Relaxed crystal structures

Sb3O7F (Cmmm), relaxed in r2SCAN+rVV10:
{"group": "Cmmm", "cell": {"a": 6.382, "b": 10.806, "c": 3.771}, "sites": [["Sb", "2a", 0, 0, 0], ["Sb", "4i", 0, 0.3042, 0], ["O", "2d", 0, 0, 0.5], ["O", "4j", 0, 0.3188, 0.5], ["O", "8p", 0.1908, 0.1465, 0], ["F", "2b", 0.5, 0, 0]]}

Rb2Zn5Sb4 (Cmcm), relaxed in r2SCAN+rVV10:
{"group": "Cmcm", "cell": {"a": 12.339, "b": 7.53, "c": 12.392}, "sites": [["Rb", "8e", 0.2247, 0, 0], ["Zn", "4c", 0, 0.0064, 0.25], ["Zn", "8f", 0, 0.3426, 0.6102], ["Zn", "8g", 0.1403, 0.3953, 0.25], ["Sb", "8f", 0, 0.2751, 0.0986], ["Sb", "8g", 0.1597, 0.761, 0.25]]}
